Relaxed surfaces of ZnBe2S3 (Cmc21)

Miller indices refer to the conventional cell with roughly a = 10.7 Å, b = 6.2 Å, c = 5.8 Å. A slab's termination, or an adsorbate's site, needn't be the most stable one. Unless it was free, the lattice is the bulk crystal's, which may come from another functional.

A (110) slab (8 Be, 12 S and 4 Zn atoms), relaxed in r2SCAN:
24
Lattice="5.8397 0 0 0 6.158 0 0 0 22.8399" pbc="T T F"
S 2.083 0.308 6.91
S 5.27 2.552 6.983
Be 0.187 0.736 7.402
Zn 3.093 2.247 7.387
S 5.01 5.569 8.6
Be 5.804 3.593 8.714
Be 2.857 5.634 8.656
S 2.098 3.672 8.887
S 2.282 0.588 10.395
Zn 5.797 0.526 10.513
S 5.013 2.721 10.509
Be 2.879 2.615 10.556
S 2.093 3.429 12.33
Be 5.799 3.535 12.284
Zn 2.878 5.624 12.327
S 5.202 5.563 12.445
S 5.018 2.478 13.953
Be 2.884 2.557 14.126
Be 5.777 0.516 14.184
S 2.09 0.581 14.24
Be 3.107 5.414 15.438
Zn 0.174 3.903 15.453
S 2.35 3.598 15.857
S 5.002 5.843 15.93

A (100) slab (8 Be, 12 S and 4 Zn atoms), relaxed in r2SCAN:
24
Lattice="5.8397 0 0 0 6.16 0 0 0 23.0979" pbc="T T F"
S 5.008 2.11 6.904
S 2.088 4.05 6.904
Be 3.099 2.41 7.457
Be 0.18 3.75 7.457
Zn 5.799 1.083 8.804
Zn 2.88 5.077 8.804
S 2.291 1.175 8.885
S 5.211 4.985 8.885
Be 2.887 2.075 10.719
Be 5.807 4.085 10.719
S 5.02 2.12 10.777
S 2.101 4.04 10.777
S 2.101 0.96 12.321
S 5.02 5.2 12.321
Be 5.807 1.005 12.379
Be 2.887 5.155 12.379
S 5.211 1.905 14.213
S 2.291 4.255 14.213
Zn 2.88 1.997 14.294
Zn 5.799 4.163 14.294
Be 0.18 0.67 15.641
Be 3.099 5.49 15.641
S 2.088 0.97 16.194
S 5.008 5.19 16.194

A (010) slab (16 Be, 24 S and 8 Zn atoms), relaxed in r2SCAN:
48
Lattice="5.8397 0 0 0 10.6649 0 0 0 24.3517" pbc="T T F"
S 5.044 1.926 6.895
S 5.044 8.738 6.895
S 5.315 5.332 7.057
Be 3.179 1.787 7.493
Zn 3.168 5.332 7.52
Be 3.179 8.878 7.493
S 2.279 0 7.905
Zn 5.75 0 7.914
Be 5.753 3.533 8.014
Be 5.753 7.132 8.014
S 2.1 3.411 8.131
S 2.1 7.254 8.131
S 5.016 3.425 10.042
S 5.016 7.239 10.042
Be 2.894 3.516 10.128
Be 2.894 7.149 10.128
Zn 2.895 0 10.21
S 5.21 0 10.247
S 2.284 5.332 10.999
Zn 5.801 5.332 11.094
Be 5.789 1.809 11.154
S 2.084 1.913 11.23
S 2.084 8.751 11.23
Be 5.789 8.856 11.154
S 5.004 1.913 13.122
S 5.004 8.751 13.122
Be 2.869 1.809 13.198
Be 2.869 8.856 13.198
Zn 2.881 5.332 13.258
S 5.204 5.332 13.353
S 2.291 0 14.105
Zn 5.815 0 14.141
Be 5.814 3.516 14.224
Be 5.814 7.149 14.224
S 2.096 3.425 14.309
S 2.096 7.239 14.309
S 5.02 3.411 16.221
S 5.02 7.254 16.221
Be 2.834 3.533 16.337
Be 2.834 7.132 16.337
Zn 2.83 0 16.438
S 5.199 0 16.446
Zn 0.248 5.332 16.832
Be 0.26 1.787 16.858
Be 0.26 8.878 16.858
S 2.395 5.332 17.295
S 2.124 1.926 17.457
S 2.124 8.738 17.457

A (310) slab (16 Be, 24 S and 8 Zn atoms), relaxed in r2SCAN:
48
Lattice="5.8397 0 0 0 10.6682 0 0 0 24.3651" pbc="T T F"
S 2.401 6.369 6.831
S 2.123 2.527 6.9
S 2.121 9.78 7.137
Be 0.257 2.575 7.504
Zn 0.298 6.27 7.455
Be 0.201 9.815 7.574
S 5.018 0.883 7.909
Be 2.82 0.886 7.97
Zn 2.844 4.419 7.978
Be 2.836 8.03 8.014
S 5.2 4.302 8.144
S 5.019 8.136 8.147
S 2.096 7.861 10.039
S 2.291 1.016 10.051
Be 5.814 7.958 10.14
Zn 5.819 0.921 10.158
Be 5.814 4.438 10.199
S 2.099 4.446 10.254
S 5.01 6.213 11.005
Be 2.873 6.215 11.092
Be 2.873 2.705 11.157
S 5.007 2.795 11.244
S 5.199 9.639 11.243
Zn 2.876 9.737 11.162
S 2.087 2.529 13.121
S 2.279 6.353 13.123
Be 5.792 2.619 13.208
Zn 5.796 6.255 13.203
Be 5.793 9.777 13.273
S 2.09 9.779 13.36
S 5.019 0.878 14.111
Be 2.894 0.886 14.166
Zn 2.899 4.403 14.208
Be 2.895 8.034 14.225
S 5.211 4.307 14.314
S 5.016 8.131 14.326
S 2.28 1.022 16.221
S 2.099 7.856 16.219
Zn 5.764 0.904 16.387
Be 5.739 4.438 16.396
Be 5.756 7.962 16.351
S 2.098 4.441 16.457
Be 3.121 6.177 16.791
Be 3.176 2.749 16.861
Zn 3.217 9.723 16.911
S 5.041 6.213 17.229
S 5.043 2.797 17.465
S 5.321 9.623 17.534
